Relaxed structures: amorphous Sn36In35Zn29 oxide

A learned potential made each cell by melting and quenching, and DFT then relaxed it at 0 K.

A cell of the glass, with its volume free (In14O61Sn14Zn12), relaxed in r2SCAN+rVV10:
101
Lattice="10.7785 0 0 0 10.7785 0 0 0 10.7785" pbc="T T T"
O 0.436 0.416 0.081
Zn 10.762 2.407 0.09
Sn 2.95 4.816 0.341
O 2.964 0.935 0.397
O 10.131 8.35 0.471
Sn 7.761 2.136 0.896
O 3.865 6.565 0.905
In 5.824 7.56 0.946
O 9.315 3.505 1.074
O 1.3 5.677 1.295
O 2.141 9.173 1.37
In 4.495 1.961 1.467
Sn 7.811 5.056 1.504
O 8.528 0.451 1.702
O 4.953 9.322 1.731
Sn 1.504 0.288 1.769
O 3.75 3.837 1.989
O 6.728 3.414 2.087
O 0.796 2.239 2.232
In 0.004 4.328 2.426
In 2.352 7.322 2.397
Zn 9.874 7.792 2.379
O 9.321 5.835 2.468
O 6.353 6.118 2.596
O 8 8.282 2.731
O 5.819 0.974 2.864
O 3.131 0.821 2.959
Zn 7.484 10.136 2.958
O 0.006 10.342 2.97
In 4.817 4.871 3.531
O 0.609 7.596 3.534
Sn 4.569 10.217 3.528
O 8.923 2.974 3.839
Zn 7.105 2.211 3.888
Zn 1.959 2.289 3.855
O 3.139 6.081 3.941
In 9.903 1.124 4.149
O 3.125 8.907 4.072
O 0.54 4.005 4.411
Sn 7.294 7.303 4.368
O 6.017 9.078 4.408
In 1.109 9.387 4.541
O 7.924 0.451 4.579
O 3.263 3.407 4.74
O 5.97 3.502 4.855
O 1.159 0.816 4.969
O 5.66 6.402 5.195
Zn 3.952 7.475 5.21
O 8.638 5.99 5.335
O 4.541 0.496 5.441
In 1.926 5.002 5.534
In 9.451 4.062 5.567
O 8.333 8.477 5.717
Sn 4.603 2.441 5.771
Zn 7.155 10.041 5.881
O 9.827 1.855 6.24
O 0.354 8.689 6.299
Zn 1.024 1.757 6.669
O 3.359 5.859 6.676
Sn 9.651 7.295 6.708
O 0.141 5.616 6.792
O 3.365 8.465 6.824
Zn 5.339 5.499 6.884
O 1.772 3.496 7.186
In 4.016 10.338 7.242
O 6.127 9.612 7.442
O 4.353 2.363 7.693
O 9.066 3.817 7.699
O 2.029 0.436 7.783
O 6.452 4.312 7.831
O 7.044 1.466 8.12
Sn 9.099 1.666 8.112
O 7.931 6.886 8.071
In 0.722 9.563 8.176
Sn 3.144 7.085 8.288
Zn 6.199 7.866 8.275
Sn 0.522 4.363 8.524
O 9.668 10.498 8.546
O 4.978 6.442 8.61
O 10.342 7.798 8.612
O 0.107 2.343 8.814
Sn 8.047 5.065 8.929
Sn 5.814 2.867 9.068
O 4.31 0.211 9.168
In 2.698 1.894 9.248
O 1.967 5.807 9.35
O 2.227 8.548 9.364
In 6.383 10.535 9.383
O 9.961 5.332 9.719
Zn 8.741 7.727 9.845
O 5.339 8.632 9.972
O 8.808 1.446 10.15
O 4.187 3.415 10.125
O 1.608 3.467 10.327
O 7.253 3.778 10.275
Zn 0.514 6.96 10.317
O 7.777 9.37 10.355
In 3.602 9.597 10.713
O 6.036 1.475 10.761
O 7.468 6.375 10.768
Sn 9.461 10.314 10.773

A cell of the glass, with its volume free (In14O63Sn15Zn12), relaxed in r2SCAN+rVV10:
104
Lattice="10.9516 0 0 0 10.9516 0 0 0 10.9516" pbc="T T T"
O 4.173 7.558 0.058
Zn 7.57 6.328 0.28
O 9.124 7.397 0.316
In 2.11 8.777 0.341
O 6.657 1.476 0.387
In 4.301 5.383 0.382
O 10.856 5.27 0.458
O 7.826 4.526 1.045
O 8.895 10.119 0.979
Sn 9.772 3.664 1.116
Sn 4.669 1.493 1.155
O 0.374 2.394 1.161
Sn 5.195 9.005 1.255
O 0.84 10.563 1.306
O 0.722 8.077 1.803
In 7.667 0.536 2.047
O 3.352 9.194 1.986
O 8.667 2.352 2.237
O 5.002 5.03 2.233
In 10.733 6.382 2.349
Sn 10.363 9.648 2.406
O 5.843 10.53 2.544
O 3.318 1.439 2.616
Zn 1.536 2.31 2.72
O 6.034 7.796 2.748
O 5.812 2.367 2.869
O 9.839 4.638 2.942
In 7.235 3.883 3.033
O 9.355 7.887 3.115
Zn 2.225 8.571 3.415
O 9.228 0.001 3.52
O 2.338 3.882 3.574
Sn 4.865 6.351 3.703
O 2.889 6.751 3.708
Zn 9.733 2.016 3.836
In 4.125 2.758 4.115
O 6.832 5.667 4.138
O 0.562 9.469 4.141
Sn 7.751 7.43 4.151
O 0.563 1.629 4.316
O 0.41 6.353 4.449
In 5.371 9.76 4.502
O 8.53 3.298 4.796
Zn 1.82 0.049 4.941
O 3.233 9.625 4.938
O 4.312 4.797 5.001
Zn 9.922 4.794 5.002
Sn 2.092 5.296 4.967
O 7.357 9.127 4.981
O 4.99 7.724 5.237
Zn 9.91 10.945 5.469
O 3.036 1.623 5.608
In 10.755 7.984 5.592
O 8.958 6.601 5.704
O 5.714 2.664 5.914
O 0.651 4.234 5.965
O 8.268 0.735 6.282
Sn 3.389 8.199 6.444
O 5.551 10.527 6.442
In 1.163 2.322 6.465
Sn 7.71 2.601 6.542
O 0.651 0.336 6.603
O 9.641 9.372 6.645
Zn 4.585 1.213 6.741
O 2.814 6.258 6.675
Sn 5.188 4.564 6.792
O 1.408 8.504 6.883
O 7.204 4.474 7.016
In 7.504 9.845 7.002
O 9.65 2.727 7.384
In 7.863 6.342 7.531
O 5.567 6.369 7.506
O 3.638 3.686 7.593
In 0.36 9.887 8.146
O 4.056 8.759 8.248
O 0.386 5.63 8.362
O 7.392 8.161 8.404
O 7.098 2.282 8.597
Zn 2.264 6.079 8.571
O 4.315 1.231 8.672
O 1.2 2.706 8.742
Sn 10.417 3.937 8.718
Zn 8.893 1.346 8.939
O 8.951 5.513 9.143
O 7.704 10.64 9.089
In 5.459 7.529 9.241
O 10.083 8.556 9.207
Zn 3.678 10.428 9.179
Sn 3.228 2.951 9.395
O 10.421 0.397 9.512
Zn 6.098 0.722 9.539
O 1.851 10.263 9.722
Sn 10.559 6.721 9.946
O 2.889 4.87 9.964
O 1.51 7.353 9.952
O 9.325 3.011 10.185
O 6.121 5.594 10.167
Sn 8.439 9.116 10.218
In 6.936 3.523 10.3
Sn 0.902 0.927 10.769
O 4.822 3.197 10.823
O 2.744 1.717 10.912
O 6.657 8.417 10.928
O 4.744 10.615 10.939

A cell of the glass, with its volume free (In14O63Sn15Zn12), relaxed in r2SCAN+rVV10:
104
Lattice="10.9889 0 0 0 10.9889 0 0 0 10.9889" pbc="T T T"
Zn 3.582 6.567 0.024
In 8.673 8.787 0.023
In 1.905 9.513 0.128
O 3.464 10.922 0.237
O 8.334 1.702 0.33
In 9.02 3.847 0.341
O 9.138 6.028 0.441
In 5.26 9.506 0.389
O 5.065 2.286 0.493
O 6.948 4.155 0.465
O 0.053 0.484 0.596
Sn 0.158 6.428 0.569
O 1.974 7.386 0.715
O 1.279 4.593 0.929
O 5.118 5.982 1.116
Sn 0.864 2.315 1.161
Zn 5.247 3.968 1.512
Zn 7.544 0.626 1.761
Zn 4.141 1.094 1.853
O 8.782 9.778 1.857
O 5.773 10.859 1.876
O 10.272 3.488 2.042
O 3.828 8.616 2.137
O 1.132 9.486 2.076
O 2.575 2.273 2.21
O 6.349 8.308 2.418
Sn 10.518 10.556 2.476
O 0.26 6.628 2.617
Sn 2.013 7.773 2.832
Zn 0.636 4.767 2.965
Sn 5.069 6.811 2.979
O 0.198 1.325 3.143
O 3.143 6.031 3.121
O 7.954 1.245 3.511
O 5.044 4.249 3.518
Sn 5.052 9.713 3.548
O 3.879 0.305 3.716
In 9.393 2.632 3.72
In 7.889 8.325 3.883
In 2.2 1.462 4.089
O 6.664 6.4 4.121
O 8.444 4.38 4.189
O 1.259 3.664 4.399
O 10.051 10.055 4.372
O 4.524 8.036 4.594
O 1.662 8.547 4.611
O 6.729 9.863 4.569
Sn 3.248 4.569 4.711
Sn 6.562 4.608 4.991
O 9.308 7.432 5.02
Zn 7.141 0.658 5.192
Zn 9.303 5.608 5.417
Zn 10.955 8.264 5.374
O 3.3 2.664 5.467
O 2.133 5.96 5.564
O 1.254 0.828 5.828
O 9.769 2.173 5.754
Zn 3.029 7.788 5.788
O 6.769 2.781 5.91
Sn 10.182 0.238 6.036
O 4.808 4.731 6.142
In 0.716 2.998 6.502
O 8.381 10.707 6.593
O 5.804 0.394 6.695
O 7.607 5.414 6.655
In 4.799 2.132 6.759
O 10.155 4.459 6.822
O 0.12 9.66 6.897
O 3.193 9.414 7.125
In 8.305 3.273 7.307
Zn 1.676 6.042 7.428
O 0.125 7.173 7.435
Zn 7.231 7.066 7.637
Sn 1.811 10.837 7.591
O 3.522 6.807 7.657
O 6.348 8.837 7.751
O 1.897 4.067 7.862
O 0.056 1.161 7.971
O 3.24 1.125 8.1
Sn 7.075 10.771 8.125
In 4.545 4.962 8.23
Sn 4.495 8.399 8.295
In 9.799 5.701 8.476
O 7.923 1.639 8.642
Sn 10.503 8.72 8.618
O 5.154 2.902 8.749
O 8.811 7.522 8.762
O 5.889 6.365 8.94
O 8.476 4.285 9.203
O 1.19 9.795 9.217
O 9.017 10.131 9.334
O 0.535 5.759 9.658
O 5.71 10.98 9.678
In 9.832 1.11 9.779
Sn 4.052 1.436 9.917
Sn 1.647 4.069 9.884
O 3.427 4.979 9.982
Zn 6.769 2.478 10.204
O 3.89 8.409 10.175
O 10.782 2.986 10.376
O 2.254 2.265 10.473
O 6.788 8.218 10.735
O 10.663 8.285 10.703
In 6.875 6.118 10.772

A cell of the glass, with its volume free (In14O60Sn14Zn11), relaxed in r2SCAN+rVV10:
99
Lattice="10.8729 0 0 0 10.8729 0 0 0 10.8729" pbc="T T T"
Sn 5.01 7.278 0.093
Sn 1.855 9.435 0.204
O 3.109 7.933 0.7
O 5.996 9.027 0.662
In 10.075 0.444 0.949
Sn 0.872 3.456 0.926
O 8.693 8.612 0.922
O 1.925 5.217 1.033
O 2.776 0.105 1.188
In 9.591 6.815 1.322
O 6.2 0.8 1.619
O 2.895 2.759 1.584
O 0.496 9.686 1.729
In 3.957 4.603 1.764
Sn 7.411 10.001 1.866
O 0.482 1.726 2.085
O 4.96 6.604 2.074
O 7.986 5.759 2.208
O 10.757 4.395 2.437
Zn 6.729 7.176 2.52
O 8.971 0.107 2.718
Sn 2.354 1.222 2.872
Zn 1.229 5.81 2.929
O 5.461 3.777 3.005
O 10.649 7.195 3.046
Sn 5.843 1.833 3.301
O 7.777 2.717 3.31
O 7.471 8.696 3.359
Sn 0.765 9.011 3.512
Zn 10.538 2.955 3.623
O 2.962 5.111 3.633
O 4.128 0.906 3.747
Sn 7.304 4.611 3.692
O 2.23 7.735 4.024
In 4.198 6.873 4.064
Zn 8.6 1.146 4.306
O 1.639 2.58 4.325
O 1.726 10.687 4.278
O 6.245 6.17 4.494
O 4.907 8.751 4.535
Zn 9.764 6.532 4.74
O 6.716 0.892 4.849
O 8.892 4.772 4.937
Zn 3.771 10.207 5.015
O 10.014 2.06 5.246
In 6.802 8.279 5.279
O 0.055 8.606 5.292
Sn 2.443 4.143 5.376
O 0.68 5.695 5.39
Zn 0.951 1.32 5.827
O 4.037 3.041 5.813
Sn 1.659 7.368 6.035
O 3.258 6.032 6.096
O 8.58 7.364 6.072
O 7.918 9.965 6.232
In 9.941 3.889 6.494
O 2.897 8.914 6.581
O 4.627 0.064 6.78
Sn 6.632 0.417 6.827
O 1.125 3.528 6.866
In 9.658 9.1 6.888
O 5.866 7.728 7.123
O 10.77 0.032 7.251
O 2.219 1.229 7.547
Sn 4.17 2.082 7.574
O 6.283 2.1 7.712
In 4.621 5.912 7.653
O 0.601 8.014 7.696
O 6.412 4.929 7.943
In 7.595 6.587 7.859
In 1.673 10.013 7.87
O 9.383 5.304 8.101
In 4.586 9.136 8.139
O 9.494 2.649 8.188
O 3.878 3.983 8.345
Zn 1.978 4.011 8.597
O 9.039 8.07 8.692
O 6.411 10.262 8.75
In 0.251 1.54 8.867
O 1.444 5.77 8.891
Sn 10.613 6.761 9.102
O 4.016 7.316 9.11
O 2.996 9.905 9.421
Zn 5.581 4.086 9.565
O 4.594 1.765 9.659
Sn 8.913 3.869 9.709
O 6.763 7.035 9.892
O 1.661 2.698 10.021
In 7.639 8.952 9.999
O 0.436 10.749 10.145
In 6.497 1.174 10.222
O 7.161 3.216 10.319
Zn 2.298 6.494 10.476
O 9.797 5.496 10.595
O 0.533 7.751 10.678
O 8.181 0.076 10.812
Zn 3.15 1.511 10.808
O 10.055 2.628 10.846
O 4.59 5.239 10.765
